Relaxed structures from a DFT study of these cases:
- an O vacancy with added H near the interface of amorphous Al2O3 on amorphous InGa3Zn2O8
- an O vacancy near the interface of amorphous Al2O3 on amorphous InGa3Zn2O8

They can include metastable forms and reference structures, such as a clean host or a free molecule. Learned potentials proposed many of the starting structures, and made any amorphous part.

A periodic cell (Al52Ga30HIn10O157Zn20, charge +3), relaxed in r2SCAN:
270
Lattice="11 0 0 0 11 0 0 0 25.3497" pbc="T T T"
Ga 8.365 3.821 0.196
O 7.831 9.359 0.263
O 0.332 9.893 0.278
In 2.573 3.897 0.401
Zn 7.264 0.262 0.486
Zn 3.655 0.654 0.685
O 5.652 7.184 0.76
Ga 9.608 9.101 0.881
Ga 5.59 5.231 0.978
O 8.968 5.402 1.049
Ga 3.484 7.326 1.033
O 5.86 3.195 1.22
O 3.729 5.447 1.182
In 10.985 6.177 1.152
O 1.548 7.693 1.203
O 9.111 2.729 1.508
Zn 0.049 2.879 1.62
O 0.484 0.998 1.736
O 3.078 2.299 1.685
O 3.379 10.067 1.743
Zn 1.528 9.655 1.863
O 6.315 0.378 2.191
O 9.079 10.472 2.152
O 0.804 4.508 2.308
O 9.896 7.752 2.272
Ga 6.073 2.112 2.647
Zn 8.32 6.358 2.621
O 6.039 5.486 2.848
O 3.974 7.773 2.851
Ga 10.393 0.347 3.06
Zn 8.845 3.52 3.162
O 7.339 7.899 3.223
In 7.358 9.951 3.327
Ga 5.667 7.261 3.429
Ga 2.858 2.001 3.452
Ga 3.921 9.836 3.473
O 0.471 9.817 3.572
O 4.688 2.561 3.927
Zn 4.743 4.585 3.89
Ga 10.735 8.097 3.879
O 7.324 2.481 3.985
Ga 1.262 4.876 4.04
O 1.002 6.777 4.022
O 2.961 0.348 4.146
O 8.956 5.149 4.084
O 10.007 1.754 4.232
O 5.524 9.713 4.357
Zn 2.866 7.166 4.459
O 1.74 2.935 4.56
O 3.105 5.197 4.708
O 8.537 10.608 4.961
O 3.088 8.944 5.135
Zn 1.683 10.319 5.101
Ga 8.313 1.431 5.177
O 5.224 7.181 5.293
Ga 5.521 2.468 5.621
O 10.037 8.048 5.574
Zn 10.905 2.768 5.661
O 6.005 4.294 5.668
O 0.483 4.695 5.785
In 8.021 4.778 5.853
Ga 4.848 8.926 6.012
O 6.723 1.254 6.315
O 8.897 2.818 6.439
Zn 10.741 6.374 6.398
In 2.426 3.973 6.485
Zn 5.055 5.805 6.559
In 8.833 9.356 6.602
O 0.547 10.469 6.604
O 4.08 2.638 6.802
O 4.603 10.568 6.996
O 6.822 9.007 7.105
O 9.009 5.893 7.241
O 0.984 2.53 7.423
O 1.119 7.191 7.502
Zn 1.609 0.679 7.648
Ga 0.73 8.928 7.648
O 3.446 5.337 7.739
Ga 6.361 10.806 7.656
O 4.204 8.126 7.892
O 8.45 0.051 8.063
O 6.228 5.645 8.21
In 8.095 2.121 8.276
Ga 4.426 2.051 8.493
O 10.011 9.041 8.485
Ga 3.842 9.903 8.615
Zn 2.644 7.03 8.729
O 6.153 1.501 8.823
O 1.983 9.644 8.776
O 3.16 0.827 8.893
In 6.076 7.79 8.876
Zn 9.111 5.264 8.969
Ga 0.26 2.779 9.133
Ga 4.724 5.068 9.095
O 9.472 3.351 9.336
O 5.625 9.959 9.439
O 0.097 0.931 9.606
Ga 9.544 10.829 9.662
O 4.347 3.402 9.776
O 1.455 3.965 9.903
O 7.743 7.571 10.01
Ga 9.509 8.014 9.954
O 4.544 6.565 10.139
Zn 1.829 0.086 10.279
O 9.925 6.278 10.383
O 8.262 1.025 10.489
Zn 6.327 0.392 10.594
O 1.81 7.079 10.594
Ga 2.89 3.336 10.953
O 9.847 9.524 11.027
In 0.638 5.469 11.241
O 2.969 9.812 11.196
O 2.316 1.683 11.497
In 9.206 2.388 11.748
Zn 7.847 6.535 11.706
H 6.992 4.284 11.869
Ga 2.119 8.364 11.906
O 7.928 4.488 12.044
Ga 4.372 6.433 11.958
O 5.274 1.05 12.055
O 10.725 3.684 12.08
O 3.448 4.702 12.093
Zn 3.715 0.041 12.494
O 6.068 6.932 12.456
O 10.318 0.936 12.876
Ga 1.11 1.345 12.903
Ga 9.861 9.177 12.907
O 3.412 7.574 13.034
O 8.488 7.912 12.984
O 0.591 8.363 13.03
O 0.661 5.667 13.317
Ga 6.153 1.817 13.443
O 2.057 10.907 13.527
O 8.014 2.116 13.568
O 5.978 3.662 13.563
Ga 6.734 8.284 13.62
Zn 4.096 4.114 13.795
O 6.529 10.089 13.803
Al 0.126 4.077 13.872
Al 7.793 4.066 13.905
O 1.336 2.764 13.964
Al 0.709 7.093 14.31
O 9.696 10.01 14.531
O 9.482 4.022 14.57
Ga 9.454 0.893 14.683
O 7.479 5.617 14.775
Al 3.744 7.546 14.914
O 4.205 5.729 14.977
O 5.501 1.382 15.143
O 5.784 7.633 15.131
O 3.483 9.328 15.174
Al 2.105 10.444 15.227
O 2.094 6.847 15.31
O 10.337 7.272 15.356
Al 6.454 10.852 15.375
O 3.291 3.444 15.495
Al 5.866 5.818 15.644
Al 8.771 6.497 15.743
Al 1.492 2.531 15.788
O 0.818 4.308 15.756
Al 2.517 5.154 15.836
O 8.045 0.414 15.928
O 10.559 1.931 15.857
O 2.326 0.99 16.018
Al 9.994 8.973 16.037
O 0.737 9.632 16.045
O 8.287 8.214 16.104
Al 4.782 2.713 16.201
Al 9.815 3.568 16.39
O 5.842 4.132 16.441
O 5.798 9.793 16.583
Al 6.652 8.213 16.798
O 8.125 2.881 16.943
O 9.026 5.181 16.921
Al 4.144 9.349 16.864
O 4.085 7.616 17.019
O 6.733 6.361 17.192
Al 7.349 4.433 17.377
Al 8.005 1.23 17.519
O 2.633 5.285 17.578
O 2.926 10.234 17.624
O 4.367 1.968 17.691
O 1.61 2.6 17.739
Al 1.2 9.63 17.789
Al 2.74 1.056 17.922
O 10.257 9.13 18.076
O 10.39 3.482 18.178
Al 2.909 6.949 18.153
O 1.474 7.966 18.259
O 6.594 0.613 18.355
Al 1.298 4.338 18.384
O 9.449 0.843 18.459
Al 10.999 1.824 18.537
O 6.945 8.513 18.519
O 0.969 0.236 18.564
O 0.223 5.731 18.58
Al 9.562 5.059 18.945
Al 7.342 6.813 18.982
Al 10.839 7.429 18.978
O 7.6 4.77 19.095
O 9.091 6.859 19.079
Al 5.209 1.549 19.239
Al 9.557 10.283 19.334
O 4.747 9.338 19.546
Al 6.452 10.021 19.464
O 3.433 0.95 19.679
O 3.548 6.773 19.763
O 2.014 4.242 20.07
O 6.043 6.412 20.119
O 0.57 1.917 20.237
O 6.067 2.863 20.171
O 8.076 10.168 20.222
Al 1.102 0.166 20.465
Al 6.23 4.657 20.545
O 5.73 0.412 20.622
Al 4.979 7.829 20.577
O 2.193 9.736 20.578
O 9.9 4.713 20.664
O 0.263 7.481 20.701
Al 3.876 10.469 20.655
Al 3.054 5.493 20.846
O 10.557 10.325 20.754
Al 1.44 3.017 21.236
O 4.475 4.59 21.41
O 6.352 8.688 21.436
Al 6.695 1.708 21.527
Al 1.823 8.153 21.526
Al 0.157 5.807 21.559
O 8.373 2.353 21.912
O 1.908 6.259 21.939
O 3.701 8.193 21.861
Al 7.721 9.623 21.878
O 7.291 4.869 22.033
Al 8.962 4.192 22.085
O 1.106 0.42 22.266
O 2.797 2.434 22.258
O 0.552 3.989 22.367
O 3.997 10.907 22.484
Al 10.728 10.191 22.579
Al 4.244 3.362 22.658
O 9.197 9.064 22.716
O 7.161 0.134 22.786
O 9.884 5.957 22.825
O 5.723 2.424 22.852
Al 2.585 0.809 23.037
O 0.928 8.841 23.032
Al 6.668 5.759 23.435
Al 8.75 1.647 23.512
O 5.104 6.401 23.454
Al 9.346 7.46 23.52
Al 4.289 7.907 23.47
Al 5.478 10.795 23.472
O 10.091 0.521 23.896
O 9.379 3.556 23.882
Al 0.143 3.953 24.034
O 7.674 7.114 24.012
O 5.493 9.128 24.093
O 4.143 3.456 24.428
O 2.229 0.528 24.704
Al 5.796 2.608 24.75
O 2.995 8.02 24.661
O 7.598 1.968 24.843
O 6.717 4.57 24.812
Al 1.173 8.396 24.768
O 5.289 0.811 24.935
O 0.673 2.598 25.049
O 1.007 5.158 24.966
O 10.361 7.717 24.964
Al 6.654 8.17 25.038
Al 0.516 0.741 25.213

A periodic cell (Al52Ga30HIn10O157Zn20, charge +2, net moment 1 μB), relaxed in r2SCAN:
270
Lattice="11 0 0 0 11 0 0 0 25.3497" pbc="T T T"
Ga 8.356 3.863 0.226
O 7.863 9.363 0.254
O 0.3 9.911 0.32
In 2.53 3.913 0.424
Zn 7.5 0.296 0.659
Zn 3.61 0.65 0.678
O 5.613 7.221 0.789
Ga 5.558 5.256 0.948
Ga 9.597 9.087 0.928
O 8.947 5.432 1.129
Ga 3.46 7.354 1.061
O 5.823 3.17 1.216
O 3.7 5.467 1.217
In 10.962 6.19 1.171
O 1.528 7.722 1.221
O 8.976 2.769 1.614
O 2.991 2.285 1.665
Zn 10.929 2.911 1.667
O 0.389 1.026 1.769
O 3.33 10.138 1.84
Zn 1.491 9.674 1.912
O 6.262 0.285 2.174
O 8.996 10.516 2.176
O 0.779 4.521 2.31
O 9.869 7.763 2.318
Ga 5.989 2.025 2.592
Zn 8.308 6.335 2.748
O 6.017 5.485 2.807
O 3.957 7.84 2.884
Ga 10.321 0.379 3.114
O 7.285 7.932 3.236
Zn 8.663 3.495 3.309
Ga 2.787 1.982 3.437
Ga 5.636 7.232 3.401
In 7.298 9.967 3.454
O 0.41 9.838 3.612
Ga 3.897 9.882 3.568
O 4.622 2.524 3.824
Zn 4.702 4.524 3.785
Ga 10.729 8.085 3.92
Ga 1.289 4.898 4.036
O 1.042 6.806 3.966
O 7.172 2.282 4.057
O 2.885 0.366 4.236
O 8.763 5.111 4.247
O 9.911 1.785 4.279
O 1.694 2.967 4.514
Zn 2.865 7.198 4.498
O 5.469 9.869 4.546
O 3.139 5.21 4.726
O 8.561 10.587 5.034
O 3.079 8.966 5.246
Zn 1.616 10.306 5.16
Ga 8.272 1.394 5.328
O 5.213 7.22 5.277
Ga 5.616 2.434 5.468
O 5.947 4.272 5.523
O 10.004 7.968 5.585
Zn 10.694 2.954 5.686
O 0.519 4.753 5.768
In 7.881 4.869 6.125
Ga 4.833 8.904 6.113
O 6.645 1.173 6.429
Zn 4.868 5.717 6.354
O 8.791 2.834 6.483
In 2.393 3.807 6.461
Zn 10.761 6.365 6.511
O 4.08 2.498 6.567
In 8.959 9.374 6.677
O 0.446 10.344 6.652
O 6.868 8.972 7.144
O 0.78 2.588 7.354
O 9.131 5.84 7.395
O 4.562 10.512 7.407
O 1.285 7.168 7.473
Zn 1.258 0.711 7.689
O 3.532 5.113 7.736
Ga 0.822 8.869 7.762
Ga 4.261 1.305 7.898
O 6.332 5.596 7.851
O 4.306 7.997 7.94
Ga 6.487 10.699 7.869
O 8.42 0.078 8.179
In 7.886 2.293 8.426
O 10.069 8.946 8.49
Zn 2.758 6.76 8.666
O 2.74 1.36 8.837
In 6.295 7.585 8.813
O 2.084 9.708 8.793
Ga 5.01 4.857 8.904
O 5.853 1.316 8.95
Ga 3.941 9.5 9.042
Ga 0.291 2.832 9.152
Zn 9.168 5.318 9.206
O 9.548 3.381 9.494
O 0.085 0.931 9.592
O 5.804 9.694 9.627
H 5.214 2.533 9.737
O 1.622 3.958 9.799
Ga 9.472 10.959 9.803
O 4.675 3.353 9.928
O 7.979 7.082 9.92
O 4.887 6.306 10.009
Ga 9.613 7.959 9.995
Zn 1.923 0.175 10.205
O 10.464 6.381 10.231
O 8.178 1.111 10.574
Zn 6.348 0.276 10.737
O 2.334 6.995 10.665
Ga 3.007 3.222 10.806
O 9.741 9.531 11.019
O 3.185 9.813 11.068
In 0.945 5.413 11.271
O 2.396 1.648 11.52
In 9.179 2.658 11.693
Zn 7.719 6.325 11.787
Ga 4.278 6.432 11.756
Ga 2.228 8.43 11.909
O 0.004 3.595 12.043
O 3.366 4.671 11.997
O 5.263 1.111 12.076
O 8.159 4.495 12.087
O 5.975 7.018 12.338
Zn 3.682 0.158 12.501
O 10.255 1.045 12.793
Ga 1.039 1.436 12.82
O 8.442 7.888 12.917
O 0.622 8.359 12.923
Ga 9.817 9.137 12.883
O 3.449 7.577 13.023
O 0.726 5.669 13.321
Ga 6.162 1.928 13.431
O 1.98 10.898 13.415
Ga 6.681 8.295 13.522
O 8.011 2.156 13.594
O 5.96 3.741 13.62
Zn 4.073 4.173 13.725
O 6.533 10.1 13.737
Al 7.821 4.133 13.801
Al 0.182 4.075 13.853
O 1.373 2.738 13.996
Al 0.743 7.118 14.264
O 9.53 4.049 14.546
O 9.717 10.051 14.461
Ga 9.421 0.969 14.589
O 7.497 5.656 14.738
Al 3.759 7.552 14.875
O 4.201 5.742 14.973
O 5.506 1.403 15.115
O 5.779 7.649 15.08
O 3.445 9.354 15.108
Al 2.058 10.469 15.133
O 2.101 6.876 15.302
O 10.342 7.325 15.271
Al 6.466 10.88 15.302
O 3.304 3.466 15.481
Al 5.882 5.819 15.597
Al 8.79 6.524 15.691
O 10.553 1.936 15.845
Al 1.512 2.532 15.789
O 0.842 4.315 15.77
Al 2.533 5.171 15.832
O 8.056 0.416 15.89
O 2.333 0.972 15.99
Al 9.987 9.018 15.977
O 0.732 9.659 16.015
O 8.3 8.241 16.075
Al 4.802 2.744 16.163
Al 9.838 3.595 16.353
O 5.854 4.16 16.444
O 5.79 9.828 16.515
Al 6.645 8.24 16.736
Al 4.128 9.394 16.769
O 8.148 2.905 16.936
O 9.041 5.216 16.89
O 4.092 7.668 16.993
O 6.734 6.399 17.155
Al 7.37 4.46 17.347
Al 8.031 1.246 17.469
O 2.638 5.317 17.579
O 2.958 10.239 17.643
O 4.38 1.988 17.657
O 1.627 2.601 17.728
Al 1.212 9.653 17.758
Al 2.761 1.062 17.905
Al 2.93 6.989 18.139
O 10.266 9.155 18.065
O 10.41 3.505 18.165
O 1.481 7.989 18.231
O 6.609 0.649 18.325
Al 1.292 4.356 18.365
O 9.444 0.849 18.461
Al 0.004 1.836 18.518
O 6.935 8.564 18.462
O 0.984 0.248 18.557
O 0.221 5.755 18.591
Al 9.556 5.087 18.945
Al 7.34 6.859 18.928
Al 10.844 7.463 18.954
O 7.603 4.813 19.068
O 9.09 6.897 19.061
Al 5.217 1.595 19.21
Al 9.545 10.281 19.329
Al 6.466 10.092 19.383
O 4.808 9.379 19.637
O 3.475 0.976 19.663
O 3.547 6.813 19.762
O 6.051 2.941 20.133
O 1.997 4.254 20.068
O 6.052 6.466 20.09
O 0.571 1.93 20.225
O 8.054 10.113 20.22
Al 1.087 0.18 20.462
Al 6.236 4.727 20.53
O 5.791 0.488 20.621
Al 4.994 7.857 20.63
O 2.205 9.769 20.591
O 9.87 4.732 20.668
O 0.271 7.53 20.678
Al 3.881 10.513 20.668
Al 3.036 5.519 20.827
O 10.541 10.347 20.753
Al 1.405 3.043 21.246
O 4.466 4.638 21.413
Al 6.659 1.838 21.482
Al 0.125 5.854 21.533
Al 1.823 8.172 21.531
O 6.337 8.616 21.607
O 1.88 6.265 21.924
O 3.684 8.187 21.894
Al 7.706 9.59 21.884
O 8.343 2.359 21.964
O 7.278 4.896 22.036
Al 8.966 4.219 22.14
O 1.098 0.439 22.263
O 2.779 2.468 22.268
O 0.488 3.984 22.383
O 4.008 10.942 22.485
Al 10.726 10.197 22.579
Al 4.221 3.416 22.674
O 9.196 9.072 22.713
O 9.872 6.041 22.782
O 7.203 0.116 22.852
O 5.709 2.471 22.852
Al 2.573 0.834 23.045
O 0.926 8.859 23.046
Al 8.548 1.381 23.458
Al 6.665 5.777 23.454
O 5.093 6.407 23.511
Al 9.328 7.489 23.545
Al 4.289 7.924 23.501
Al 5.472 10.811 23.517
O 10.044 0.484 23.888
O 9.327 3.752 23.943
Al 0.095 3.972 24.059
O 7.665 7.122 24.061
O 5.465 9.157 24.156
O 4.119 3.505 24.442
O 2.168 0.546 24.705
O 2.982 8.046 24.685
Al 5.766 2.605 24.768
O 6.694 4.584 24.84
Al 1.158 8.418 24.789
O 5.197 0.862 24.916
O 7.592 1.925 24.867
O 0.993 5.174 24.973
O 10.357 7.728 24.986
O 0.573 2.611 25.09
Al 6.644 8.197 25.075
Al 0.46 0.764 25.237

A periodic cell (Al52Ga30HIn10O157Zn20, charge +2, net moment 1 μB), relaxed in r2SCAN:
270
Lattice="11 0 0 0 11 0 0 0 25.3497" pbc="T T T"
Ga 8.342 3.834 0.205
O 7.824 9.355 0.237
O 0.278 9.885 0.289
In 2.518 3.881 0.4
Zn 7.421 0.28 0.633
Zn 3.609 0.649 0.665
O 5.599 7.186 0.793
Ga 9.562 9.085 0.904
Ga 5.539 5.22 0.954
Ga 3.413 7.306 1.029
O 5.787 3.17 1.209
O 3.676 5.434 1.191
O 8.908 5.398 1.168
In 10.924 6.164 1.181
O 1.488 7.688 1.23
O 8.998 2.763 1.591
O 0.39 0.982 1.741
O 2.983 2.275 1.667
Zn 10.943 2.865 1.651
O 3.301 10.095 1.758
Zn 1.454 9.67 1.885
O 8.98 10.505 2.145
O 6.261 0.331 2.2
O 0.727 4.488 2.336
O 9.84 7.76 2.302
Ga 6.028 2.076 2.619
Zn 8.27 6.374 2.737
O 5.991 5.466 2.815
O 3.897 7.785 2.832
Ga 10.301 0.36 3.09
Zn 8.701 3.652 3.209
O 7.248 7.948 3.156
Ga 5.602 7.243 3.334
Ga 2.787 1.96 3.433
In 7.285 9.969 3.444
Ga 3.855 9.846 3.478
O 0.38 9.817 3.596
Zn 4.695 4.529 3.835
O 4.617 2.495 3.864
Ga 10.656 8.093 3.917
O 7.258 2.46 3.963
Ga 1.237 4.8 4.063
O 0.889 6.726 4.082
O 2.86 0.321 4.172
O 9.997 1.786 4.256
O 8.753 5.196 4.285
Zn 2.772 7.131 4.381
O 5.424 9.762 4.426
O 1.719 2.913 4.565
O 3.073 5.184 4.687
O 8.588 10.65 4.962
O 2.969 8.897 5.109
Zn 1.587 10.3 5.132
Ga 8.299 1.488 5.181
O 5.212 7.204 5.211
Ga 5.462 2.4 5.55
O 5.845 4.233 5.575
O 9.957 8.019 5.605
Zn 10.802 2.79 5.755
O 0.491 4.65 5.827
Ga 4.658 8.842 5.999
In 7.815 4.757 6.083
O 6.669 1.164 6.192
Zn 10.887 6.405 6.303
O 8.826 2.861 6.448
Zn 4.902 5.814 6.409
In 2.429 3.858 6.499
In 9.142 9.615 6.704
O 0.543 10.318 6.713
O 4.042 2.462 6.761
O 4.6 10.412 7.064
O 7.141 9.081 7.312
O 0.962 2.47 7.438
O 9.164 5.852 7.387
O 1.328 7.091 7.419
H 8.727 6.714 7.457
Ga 6.385 10.765 7.453
Zn 1.523 0.617 7.741
O 3.563 5.176 7.718
O 6.396 5.632 7.84
O 4.31 7.99 7.831
Ga 0.84 8.773 7.784
O 8.812 0.264 8.099
Ga 4.451 1.858 8.436
In 8.02 2.242 8.436
O 10.103 8.832 8.474
Zn 2.811 6.85 8.694
Ga 3.912 9.743 8.738
O 6.12 1.136 8.764
O 3.136 0.707 8.886
Ga 5.043 4.877 8.898
In 6.223 7.738 8.883
O 2.071 9.449 8.926
Ga 0.362 2.795 9.203
Zn 9.131 5.292 9.35
O 9.617 3.39 9.46
O 0.227 0.934 9.698
O 4.546 3.265 9.666
O 5.555 9.653 9.694
Ga 9.567 0.007 9.813
O 1.667 3.949 9.815
O 7.982 7.061 9.869
O 4.913 6.317 10
Ga 9.609 7.971 10.023
Zn 1.895 0.055 10.349
O 10.456 6.385 10.266
Zn 6.302 0.249 10.624
O 8.218 1.113 10.555
O 2.365 6.952 10.717
Ga 3.094 3.288 10.857
O 9.771 9.552 11.012
In 0.952 5.406 11.274
O 3.034 9.846 11.293
O 2.434 1.713 11.507
In 9.178 2.639 11.72
Ga 4.271 6.473 11.744
Zn 7.702 6.345 11.791
O 5.289 1.095 12.04
O -0.001 3.602 12.045
O 3.466 4.688 12.022
Ga 2.202 8.398 11.969
O 8.173 4.511 12.069
O 5.973 7.06 12.319
Zn 3.69 0.179 12.552
O 10.277 1.066 12.804
Ga 1.063 1.505 12.805
O 8.433 7.918 12.887
Ga 9.823 9.152 12.888
O 0.596 8.352 12.97
O 3.44 7.542 13.065
O 0.733 5.675 13.331
Ga 6.17 1.918 13.399
O 1.963 0.012 13.486
Ga 6.672 8.322 13.518
O 8.018 2.161 13.591
O 5.979 3.738 13.608
O 6.533 10.119 13.749
Al 7.82 4.144 13.793
Zn 4.103 4.189 13.764
Al 0.172 4.093 13.863
O 1.376 2.787 14.012
Al 0.728 7.112 14.297
O 9.524 4.057 14.548
O 9.709 10.06 14.466
Ga 9.433 0.974 14.593
O 7.494 5.671 14.731
Al 3.746 7.558 14.894
O 4.199 5.75 15.009
O 5.504 1.419 15.1
O 5.773 7.662 15.079
O 3.416 9.365 15.117
Al 2.038 10.501 15.156
O 2.09 6.876 15.333
O 10.327 7.326 15.299
Al 6.463 10.899 15.308
O 3.302 3.475 15.499
Al 5.884 5.833 15.602
Al 8.769 6.537 15.712
Al 1.507 2.544 15.802
O 0.828 4.327 15.809
O 8.058 0.426 15.894
O 10.556 1.945 15.851
Al 2.531 5.175 15.852
O 2.331 0.99 16.032
Al 9.976 9.03 15.985
O 0.715 9.678 16.034
O 8.286 8.261 16.077
Al 4.803 2.746 16.165
Al 9.84 3.604 16.359
O 5.857 4.165 16.44
O 5.775 9.847 16.516
Al 6.627 8.258 16.732
Al 4.114 9.411 16.767
O 8.148 2.907 16.939
O 9.03 5.218 16.895
O 4.091 7.684 17.001
O 6.736 6.41 17.151
Al 7.366 4.456 17.349
Al 8.031 1.25 17.472
O 2.639 5.325 17.598
O 4.381 1.994 17.661
O 2.951 10.244 17.664
O 1.618 2.611 17.75
Al 1.205 9.66 17.771
Al 2.755 1.073 17.914
Al 2.925 7.001 18.142
O 10.253 9.155 18.075
O 10.396 3.508 18.174
O 1.472 7.995 18.238
O 6.606 0.654 18.326
Al 1.28 4.366 18.363
O 9.436 0.85 18.471
Al 10.995 1.842 18.528
O 6.922 8.573 18.459
O 0.972 0.253 18.571
O 0.207 5.761 18.588
Al 9.545 5.09 18.944
Al 7.329 6.869 18.923
Al 10.832 7.467 18.953
O 7.589 4.817 19.068
O 9.077 6.9 19.065
Al 5.213 1.599 19.209
Al 9.53 10.28 19.333
Al 6.457 10.101 19.378
O 4.806 9.383 19.649
O 3.474 0.984 19.669
O 3.538 6.822 19.768
O 6.044 2.948 20.128
O 1.98 4.263 20.07
O 6.044 6.475 20.088
O 0.552 1.929 20.24
O 8.039 10.102 20.224
Al 1.066 0.179 20.469
Al 6.228 4.734 20.52
O 5.793 0.495 20.621
Al 4.984 7.861 20.637
O 2.192 9.771 20.592
O 9.862 4.724 20.665
O 0.26 7.526 20.677
Al 3.866 10.514 20.665
Al 3.025 5.522 20.825
O 10.523 10.341 20.759
Al 1.395 3.048 21.242
O 4.455 4.636 21.406
Al 6.651 1.849 21.472
Al 0.117 5.85 21.528
Al 1.809 8.169 21.527
O 6.317 8.607 21.636
O 1.871 6.265 21.926
O 3.667 8.188 21.895
Al 7.692 9.579 21.887
O 8.333 2.351 21.967
O 7.265 4.891 22.03
Al 8.955 4.223 22.137
O 1.082 0.424 22.271
O 2.766 2.459 22.256
O 0.487 3.99 22.384
O 4 10.939 22.481
Al 10.709 10.181 22.579
Al 4.21 3.404 22.657
O 9.18 9.058 22.713
O 5.699 2.465 22.844
O 9.854 6.033 22.77
O 7.194 0.094 22.867
Al 2.562 0.827 23.036
O 0.903 8.842 23.042
Al 6.642 5.761 23.45
Al 8.528 1.359 23.452
O 5.07 6.392 23.512
Al 9.302 7.474 23.537
Al 4.26 7.904 23.5
Al 5.46 10.785 23.512
O 10.027 0.472 23.883
O 9.321 3.758 23.937
Al 0.085 3.96 24.055
O 7.643 7.102 24.061
O 5.423 9.137 24.171
O 4.101 3.477 24.426
O 2.166 0.537 24.697
O 2.938 7.999 24.672
Al 5.756 2.599 24.756
O 6.678 4.562 24.827
Al 1.119 8.383 24.78
O 5.213 0.842 24.917
O 7.582 1.929 24.86
O 0.967 5.156 24.992
O 10.323 7.699 24.984
O 0.576 2.592 25.07
Al 6.614 8.172 25.072
Al 0.451 0.74 25.211
